Relaxed structures: Fddd RuAl2(001) on P-3m1 HfS2(0001)

4 cells of RuAl2(001) on 7 of HfS2(0001), with [1-10] along [5-4-10]; the film is strained by +4.5% and +2.2% in the plane and −1.2% along its normal. The learned potential PET-MAD placed the film on the substrate, for up to three pairs of terminations. DFT then relaxed up to 6 Å on each side of the interface, with the rest of the substrate held and the rest of the film rigid, and the same atoms of each slab alone.

The interface (88 Al, 28 Hf, 44 Ru and 56 S atoms), relaxed in r2SCAN+rVV10:
216
Lattice="-1.8149 9.4306 0 -7.2596 -6.287 0 0 0 57.6" pbc="T T F"
S -7.261 -2.104 6.503
S -3.632 -2.104 6.503
S -5.446 1.04 6.503
S -1.817 1.04 6.503
S -7.261 4.183 6.503
S -3.631 4.183 6.503
S -1.817 7.327 6.503
Hf -5.45 -3.157 7.939
Hf -7.265 -0.014 7.939
Hf -3.635 -0.014 7.939
Hf -5.45 3.13 7.939
Hf -1.82 3.13 7.939
Hf -3.635 6.273 7.939
Hf -1.82 9.417 7.939
S -7.263 -4.199 9.374
S -5.448 -1.055 9.374
S -1.818 -1.055 9.374
S -7.263 2.088 9.374
S -3.633 2.088 9.374
S -5.448 5.232 9.374
S -1.818 5.232 9.374
S -7.26 -2.096 12.385
S -3.63 -2.096 12.385
S -5.445 1.048 12.385
S -1.815 1.048 12.385
S -7.26 4.191 12.385
S -3.63 4.191 12.385
S -1.815 7.335 12.385
Hf -5.445 -3.143 13.821
Hf -7.26 0 13.821
Hf -3.63 0 13.821
Hf 0 0 13.821
Hf -5.445 3.143 13.821
Hf -1.815 3.144 13.821
Hf -3.63 6.287 13.821
S -7.26 -4.191 15.257
S -5.445 -1.048 15.257
S -1.815 -1.048 15.257
S -7.26 2.096 15.257
S -3.63 2.096 15.257
S -5.445 5.239 15.257
S -1.815 5.239 15.257
S -7.26 -2.096 18.27
S -3.63 -2.096 18.27
S -5.445 1.048 18.27
S -1.815 1.048 18.27
S -7.26 4.191 18.27
S -3.63 4.191 18.27
S -1.815 7.335 18.27
Hf -5.445 -3.143 19.706
Hf -7.26 0 19.706
Hf -3.63 0 19.706
Hf 0 0 19.706
Hf -5.445 3.143 19.706
Hf -1.815 3.144 19.706
Hf -3.63 6.287 19.706
S -7.26 -4.191 21.142
S -5.445 -1.048 21.142
S -1.815 -1.048 21.142
S -7.26 2.096 21.142
S -3.63 2.096 21.142
S -5.445 5.239 21.142
S -1.815 5.239 21.142
S -7.226 -2.026 24.035
S -1.88 0.994 24.046
S -1.75 7.31 24.049
S -3.626 -2.022 24.075
S -7.192 4.162 24.069
S -3.691 4.162 24.062
S -5.425 1.056 24.192
Hf -1.796 3.135 25.342
Hf -5.424 -3.138 25.41
Hf -0.009 -0.003 25.388
Hf -3.617 6.293 25.419
Hf -7.245 0.016 25.569
Hf -3.645 -0.019 25.638
Hf -5.412 3.13 25.598
S -7.264 -4.19 26.825
S -1.856 5.17 26.903
S -1.721 -1.113 26.954
S -5.415 5.323 26.977
S -5.553 -1.143 27.106
S -3.469 2.088 27.071
S -7.299 2.232 27.086
Al -7.343 -4.098 29.276
Al -1.771 4.278 29.346
Al -4.593 -3.7 29.388
Al -0.906 -0.477 29.393
Ru -6.3 -1.466 29.48
Al -3.672 -0.929 29.518
Al -8.221 0.605 29.506
Al -5.495 1.07 29.543
Ru -2.905 1.687 29.455
Ru -7.276 3.08 29.481
Al -4.6 3.741 29.491
Ru -3.648 6.398 29.536
Al -6.435 -5.198 31.547
Al -5.437 -2.527 31.592
Al -2.755 -2.094 31.643
Al -7.282 -0.528 31.635
Al -1.854 0.626 31.583
Al -3.695 2.625 31.642
Ru -0.94 3.2 31.572
Ru -5.504 4.77 31.612
Al -2.731 5.321 31.578
Ru -1.87 7.934 31.635
Ru -4.567 0.066 31.666
Al -6.408 2.215 31.661
Al -6.857 -2.858 33.756
Ru -4.131 -2.301 33.778
Al -5.915 -0.145 33.794
Al -3.213 0.293 33.781
Ru -0.491 0.858 33.763
Al -7.79 1.84 33.79
Ru -5.033 2.426 33.786
Al -2.272 3.002 33.77
Al -6.854 4.549 33.762
Al -4.146 4.994 33.764
Ru -1.409 5.558 33.767
Al -3.202 7.71 33.787
Ru -5.943 -3.865 35.935
Al -7.741 -1.723 35.933
Al -5.049 -1.295 35.933
Ru -2.313 -0.722 35.935
Ru -6.85 0.85 35.935
Al -4.111 1.421 35.933
Al -1.419 1.849 35.933
Al -8.648 2.993 35.933
Al -5.956 3.42 35.933
Ru -3.22 3.993 35.935
Al -5.018 6.136 35.933
Al -2.326 6.564 35.933
Al -7.287 -4.079 38.1
Al -4.596 -3.653 38.1
Ru -6.395 -1.509 38.099
Al -3.657 -0.935 38.1
Al -0.966 -0.509 38.1
Al -8.194 0.637 38.1
Al -5.503 1.063 38.1
Ru -2.765 1.634 38.099
Ru -7.303 3.206 38.099
Al -4.565 3.78 38.1
Al -1.873 4.206 38.1
Ru -3.673 6.349 38.099
Al -6.41 -5.224 40.265
Al -5.472 -2.509 40.265
Al -2.78 -2.081 40.265
Al -7.317 -0.509 40.265
Ru -4.582 0.064 40.266
Al -1.842 0.635 40.265
Al -6.38 2.207 40.265
Al -3.688 2.635 40.265
Ru -0.952 3.208 40.266
Ru -5.489 4.779 40.266
Al -2.75 5.35 40.265
Ru -1.859 7.923 40.266
Al -6.864 -2.867 42.432
Ru -4.127 -2.295 42.431
Al -5.926 -0.149 42.432
Al -3.235 0.277 42.432
Ru -0.497 0.848 42.431
Al -7.772 1.849 42.432
Ru -5.034 2.42 42.431
Al -2.296 2.994 42.432
Al -6.833 4.566 42.432
Al -4.142 4.992 42.432
Ru -1.404 5.564 42.431
Al -3.203 7.71 42.432
Ru -5.943 -3.865 44.598
Al -7.741 -1.723 44.597
Al -5.049 -1.295 44.597
Ru -2.313 -0.722 44.598
Ru -6.85 0.85 44.598
Al -4.111 1.421 44.597
Al -1.419 1.849 44.597
Al -8.648 2.993 44.597
Al -5.956 3.42 44.597
Ru -3.22 3.993 44.598
Al -5.018 6.136 44.597
Al -2.326 6.564 44.597
Ru -6.397 -1.509 46.738
Ru -2.767 1.634 46.738
Ru -7.305 3.206 46.738
Ru -3.675 6.349 46.738
Al -7.282 -4.078 46.76
Al -4.6 -3.651 46.759
Al -3.652 -0.935 46.76
Al -0.971 -0.507 46.759
Al -8.19 0.637 46.76
Al -5.508 1.064 46.759
Al -4.56 3.78 46.76
Al -1.878 4.208 46.759
Al -6.408 -5.226 48.935
Al -5.483 -2.513 48.935
Al -2.778 -2.083 48.935
Al -7.315 -0.511 48.935
Ru -4.584 0.06 48.863
Al -1.853 0.631 48.935
Al -6.39 2.202 48.935
Al -3.685 2.633 48.935
Ru -0.954 3.203 48.863
Ru -5.491 4.775 48.863
Al -2.761 5.346 48.935
Ru -1.862 7.918 48.863
Ru -4.13 -2.298 50.972
Ru -0.5 0.845 50.972
Ru -5.038 2.417 50.972
Ru -1.408 5.561 50.972
Al -6.898 -2.834 51.147
Al -5.9 -0.191 51.143
Al -3.269 0.31 51.147
Al -7.806 1.882 51.147
Al -2.27 2.952 51.143
Al -6.807 4.524 51.143
Al -4.176 5.025 51.147
Al -3.177 7.668 51.143

The strained slab of Fddd RuAl2(001) alone (88 Al and 44 Ru atoms), relaxed in r2SCAN+rVV10:
132
Lattice="-1.8149 9.4306 0 -7.2596 -6.287 0 0 0 35.84" pbc="T T F"
Al -7.331 -4.112 7.055
Al -4.549 -3.618 7.055
Al -3.7 -0.968 7.055
Al -0.919 -0.475 7.055
Al -8.238 0.603 7.055
Al -5.457 1.097 7.055
Al -4.608 3.747 7.055
Al -1.827 4.24 7.055
Ru -6.392 -1.507 7.18
Ru -2.762 1.637 7.18
Ru -7.299 3.208 7.18
Ru -3.67 6.352 7.18
Al -6.412 -5.213 9.258
Al -5.463 -2.515 9.258
Al -2.782 -2.07 9.258
Al -7.32 -0.498 9.258
Ru -4.577 0.066 9.281
Al -1.833 0.628 9.257
Al -6.37 2.2 9.257
Al -3.69 2.646 9.258
Ru -0.947 3.209 9.281
Ru -5.484 4.781 9.281
Al -2.74 5.344 9.257
Ru -1.855 7.924 9.281
Al -6.864 -2.862 11.427
Ru -4.123 -2.291 11.431
Al -5.921 -0.148 11.428
Al -3.234 0.281 11.427
Ru -0.493 0.852 11.431
Al -7.771 1.853 11.427
Ru -5.03 2.424 11.431
Al -2.291 2.996 11.428
Al -6.828 4.568 11.428
Al -4.141 4.997 11.427
Ru -1.401 5.567 11.431
Al -3.198 7.712 11.428
Ru -5.939 -3.862 13.589
Al -7.737 -1.719 13.588
Al -5.045 -1.292 13.588
Ru -2.309 -0.719 13.589
Ru -6.846 0.853 13.589
Al -4.107 1.424 13.588
Al -1.415 1.852 13.588
Al -8.644 2.996 13.588
Al -5.952 3.424 13.588
Ru -3.217 3.997 13.589
Al -5.015 6.139 13.588
Al -2.322 6.567 13.588
Al -7.283 -4.075 15.755
Al -4.592 -3.649 15.755
Ru -6.391 -1.506 15.753
Al -3.653 -0.932 15.755
Al -0.962 -0.506 15.755
Al -8.191 0.64 15.755
Al -5.499 1.066 15.755
Ru -2.762 1.637 15.753
Ru -7.299 3.209 15.753
Al -4.561 3.784 15.755
Al -1.87 4.21 15.755
Ru -3.669 6.353 15.753
Al -6.406 -5.221 17.919
Al -5.468 -2.505 17.919
Al -2.776 -2.078 17.919
Al -7.314 -0.506 17.919
Ru -4.578 0.067 17.921
Al -1.839 0.638 17.919
Al -6.376 2.21 17.919
Al -3.684 2.638 17.919
Ru -0.948 3.211 17.921
Ru -5.485 4.783 17.921
Al -2.746 5.354 17.919
Ru -1.855 7.926 17.921
Al -6.861 -2.863 20.086
Ru -4.123 -2.292 20.085
Al -5.922 -0.146 20.087
Al -3.231 0.28 20.086
Ru -0.493 0.852 20.085
Al -7.768 1.852 20.086
Ru -5.03 2.423 20.085
Al -2.292 2.998 20.087
Al -6.83 4.57 20.087
Al -4.138 4.995 20.086
Ru -1.4 5.567 20.085
Al -3.2 7.713 20.087
Ru -5.939 -3.862 22.253
Al -7.737 -1.719 22.251
Al -5.045 -1.292 22.251
Ru -2.309 -0.719 22.253
Ru -6.846 0.853 22.253
Al -4.107 1.424 22.251
Al -1.415 1.852 22.251
Al -8.644 2.996 22.251
Al -5.952 3.424 22.251
Ru -3.217 3.997 22.253
Al -5.015 6.139 22.251
Al -2.322 6.567 22.251
Al -7.279 -4.075 24.414
Al -4.597 -3.647 24.413
Ru -6.393 -1.506 24.392
Al -3.649 -0.932 24.414
Al -0.967 -0.504 24.413
Al -8.186 0.64 24.414
Al -5.504 1.068 24.413
Ru -2.764 1.637 24.392
Ru -7.301 3.209 24.392
Al -4.556 3.784 24.414
Al -1.874 4.211 24.413
Ru -3.671 6.353 24.392
Ru -4.58 0.063 26.517
Ru -0.95 3.206 26.517
Ru -5.488 4.778 26.517
Ru -1.858 7.922 26.517
Al -6.404 -5.223 26.59
Al -5.479 -2.51 26.59
Al -2.774 -2.079 26.59
Al -7.311 -0.508 26.59
Al -1.849 0.634 26.59
Al -6.387 2.206 26.59
Al -3.681 2.636 26.59
Al -2.757 5.349 26.59
Ru -4.126 -2.295 28.626
Ru -0.496 0.849 28.626
Ru -5.034 2.42 28.626
Ru -1.404 5.564 28.626
Al -6.895 -2.83 28.801
Al -5.896 -0.188 28.798
Al -3.265 0.313 28.801
Al -7.802 1.885 28.801
Al -2.266 2.956 28.798
Al -6.803 4.528 28.798
Al -4.172 5.028 28.801
Al -3.173 7.671 28.798
